Relaxed structures from a DFT study of the reaction Ga(CH3)3(g) → Ga(CH3)2* + CH3* (dissociative adsorption; Ga(CH3)2 goes to the As atom and CH3 to the Ga atom) at two top atoms that surface each other across a trough (bare Ga and bare As) on clean GaAs(110)

They can include metastable forms and reference structures, such as a clean host or a free molecule. Learned potentials proposed many of the starting structures, and made any amorphous part.

A slab (As30C3Ga31H21), relaxed in r2SCAN+rVV10 with the first 24 atoms held:
85
Lattice="11.9806 0 0 0 11.2954 0 0 0 27.5" pbc="T T F"
H 0 0.529 6.033
H 3.994 0.529 6.033
H 7.987 0.529 6.033
H 1.997 3.73 6
H 5.99 3.73 6
H 9.984 3.73 6
H 0 6.176 6.033
H 3.994 6.176 6.033
H 7.987 6.176 6.033
H 1.997 9.378 6
H 5.99 9.378 6
H 9.984 9.378 6
As 0 1.412 7.282
As 3.994 1.412 7.282
As 7.987 1.412 7.282
Ga 1.997 2.824 7.282
Ga 5.99 2.824 7.282
Ga 9.984 2.824 7.282
As 0 7.06 7.282
As 3.994 7.06 7.282
As 7.987 7.06 7.282
Ga 1.997 8.472 7.282
Ga 5.99 8.472 7.282
Ga 9.984 8.472 7.282
Ga 3.995 5.578 9.245
Ga 7.989 5.578 9.246
Ga 11.975 5.579 9.248
Ga 0.005 11.216 9.237
Ga 3.987 11.213 9.234
Ga 7.988 11.215 9.238
As 1.995 4.166 9.288
As 5.991 4.162 9.288
As 9.982 4.159 9.292
As 1.996 9.8 9.296
As 5.989 9.807 9.299
As 9.985 9.81 9.293
Ga 1.985 2.733 11.245
Ga 6.001 2.718 11.238
As 3.99 1.315 11.259
As 7.993 1.299 11.271
As 11.978 1.305 11.267
Ga 9.986 2.733 11.258
As 3.99 6.968 11.265
As 7.992 6.978 11.265
As 11.974 6.978 11.266
Ga 1.992 8.393 11.278
Ga 5.986 8.387 11.275
Ga 9.986 8.404 11.273
As 1.98 4.223 13.202
As 5.994 4.198 13.191
As 10.001 4.192 13.231
Ga 3.951 11.147 13.249
Ga 3.991 5.624 13.343
Ga 8 5.603 13.32
As 1.981 9.726 13.303
As 5.987 9.788 13.306
As 9.993 9.813 13.295
Ga 0.041 11.209 13.318
Ga 7.984 11.217 13.334
Ga 11.977 5.663 13.361
Ga 6.118 2.435 14.786
Ga 9.979 2.381 14.8
Ga 1.863 2.458 14.794
Ga 5.958 7.915 14.867
Ga 10.003 7.961 14.867
As 3.984 1.358 15.263
Ga 1.997 8.213 15.278
As 8.011 1.161 15.501
As 11.955 1.168 15.484
As 3.974 6.729 15.486
As 0.006 6.786 15.524
As 7.992 6.771 15.489
H 3.313 9.878 16.286
C 2.36 9.566 16.74
H 6.042 10.095 16.755
H 1.612 10.357 16.754
Ga 3.971 0.142 17.443
H 2.508 9.101 17.714
C 5.598 10.38 17.711
H 1.844 1.27 18.276
H 5.369 9.478 18.282
H 6.347 10.956 18.257
C 2.809 1.036 18.726
H 3.273 1.969 19.053
H 2.647 0.405 19.601

A slab (As30C3Ga31H21), relaxed in r2SCAN+rVV10 with the first 24 atoms held:
85
Lattice="11.9806 0 0 0 11.2954 0 0 0 27.5" pbc="T T F"
H 0 0.529 6.033
H 3.994 0.529 6.033
H 7.987 0.529 6.033
H 1.997 3.73 6
H 5.99 3.73 6
H 9.984 3.73 6
H 0 6.176 6.033
H 3.994 6.176 6.033
H 7.987 6.176 6.033
H 1.997 9.378 6
H 5.99 9.378 6
H 9.984 9.378 6
As 0 1.412 7.282
As 3.994 1.412 7.282
As 7.987 1.412 7.282
Ga 1.997 2.824 7.282
Ga 5.99 2.824 7.282
Ga 9.984 2.824 7.282
As 0 7.06 7.282
As 3.994 7.06 7.282
As 7.987 7.06 7.282
Ga 1.997 8.472 7.282
Ga 5.99 8.472 7.282
Ga 9.984 8.472 7.282
Ga 3.999 5.565 9.234
Ga 7.981 5.568 9.237
Ga 11.979 5.567 9.238
Ga 3.992 11.226 9.245
Ga 7.992 11.227 9.249
Ga 11.978 11.225 9.246
As 1.997 4.159 9.299
As 5.99 4.152 9.296
As 9.982 4.163 9.293
As 1.995 9.81 9.288
As 5.991 9.814 9.288
As 9.985 9.807 9.292
Ga 1.985 8.366 11.238
Ga 6.001 8.381 11.245
As 3.997 1.321 11.265
As 7.993 1.33 11.265
As 11.974 1.331 11.265
Ga 2 2.74 11.274
Ga 5.994 2.746 11.279
Ga 9.981 2.757 11.273
As 11.974 6.947 11.27
As 3.997 6.962 11.26
As 7.988 6.953 11.267
Ga 9.981 8.38 11.258
Ga 4.034 5.499 13.249
As 1.992 9.848 13.19
As 9.966 9.84 13.23
As 6.005 9.871 13.202
As 1.998 4.14 13.305
As 6.005 4.077 13.305
As 9.973 4.165 13.296
Ga 0.002 5.569 13.333
Ga 7.944 5.561 13.318
Ga 3.995 11.274 13.344
Ga 11.966 11.252 13.32
Ga 7.99 0.015 13.36
Ga 9.985 8.029 14.8
Ga 1.864 8.085 14.783
Ga 6.122 8.107 14.796
Ga 2.029 2.269 14.869
Ga 9.964 2.312 14.868
Ga 5.992 2.564 15.282
As 3.999 7.009 15.261
As 4.014 1.083 15.487
As 7.981 1.135 15.523
As 11.976 1.124 15.489
As 8.01 6.815 15.485
As 11.955 6.81 15.499
H 4.705 4.26 16.278
C 5.64 3.916 16.746
H 1.945 4.426 16.698
H 6.401 4.693 16.784
Ga 3.984 5.786 17.435
H 5.462 3.449 17.713
C 2.376 4.693 17.665
H 2.619 3.781 18.214
H 1.612 5.24 18.22
H 6.093 6.916 18.307
C 5.124 6.672 18.742
H 4.649 7.599 19.071
H 5.278 6.034 19.614

A slab (As30C3Ga31H21), relaxed in r2SCAN+rVV10 with the first 24 atoms held:
85
Lattice="11.9806 0 0 0 11.2954 0 0 0 27.5" pbc="T T F"
H 0 0.529 6.033
H 3.994 0.529 6.033
H 7.987 0.529 6.033
H 1.997 3.73 6
H 5.99 3.73 6
H 9.984 3.73 6
H 0 6.176 6.033
H 3.994 6.176 6.033
H 7.987 6.176 6.033
H 1.997 9.378 6
H 5.99 9.378 6
H 9.984 9.378 6
As 0 1.412 7.282
As 3.994 1.412 7.282
As 7.987 1.412 7.282
Ga 1.997 2.824 7.282
Ga 5.99 2.824 7.282
Ga 9.984 2.824 7.282
As 0 7.06 7.282
As 3.994 7.06 7.282
As 7.987 7.06 7.282
Ga 1.997 8.472 7.282
Ga 5.99 8.472 7.282
Ga 9.984 8.472 7.282
Ga 0.003 5.57 9.238
Ga 3.999 5.57 9.239
Ga 7.978 5.571 9.244
Ga 0.001 11.221 9.243
Ga 3.994 11.224 9.244
Ga 7.986 11.216 9.231
As 1.999 4.162 9.291
As 5.989 4.152 9.305
As 9.982 4.166 9.291
As 1.998 9.809 9.291
As 5.989 9.807 9.293
As 9.984 9.806 9.292
As 7.981 1.342 11.231
Ga 9.985 8.365 11.248
As 0.004 1.326 11.264
As 3.995 1.324 11.263
Ga 2.003 2.747 11.266
Ga 9.989 2.746 11.261
Ga 5.976 2.76 11.306
As 7.984 6.949 11.28
As 0.005 6.954 11.265
As 3.991 6.955 11.266
Ga 1.998 8.382 11.256
Ga 5.985 8.374 11.254
As 2.014 9.83 13.236
As 5.965 9.826 13.236
As 9.991 9.82 13.225
Ga 7.975 11.208 13.215
As 5.981 4.108 13.331
As 2.009 4.174 13.267
As 9.972 4.178 13.267
Ga 0.007 5.584 13.33
Ga 4.03 5.58 13.329
Ga 0.012 11.233 13.31
Ga 3.993 11.293 13.344
Ga 7.933 5.576 13.353
Ga 2.037 2.337 14.832
Ga 10.106 2.344 14.82
Ga 1.996 8.006 14.802
Ga 5.977 8.007 14.82
Ga 9.993 7.997 14.8
As 7.948 1.32 15.241
Ga 5.83 2.736 15.383
As 0.054 1.125 15.493
As 3.982 1.13 15.497
As 0.004 6.81 15.477
As 3.984 6.817 15.478
As 7.989 6.84 15.489
H 10.564 10.007 16.591
H 5.562 10.114 16.649
Ga 8.077 10.715 16.742
C 6.04 3.75 17.059
H 6.968 4.324 17.058
H 5.204 4.439 17.189
C 9.797 10.027 17.368
C 6.357 10.051 17.396
H 6.447 9.03 17.771
H 9.679 9.036 17.809
H 6.052 3.049 17.897
H 10.178 10.705 18.138
H 6.037 10.692 18.224
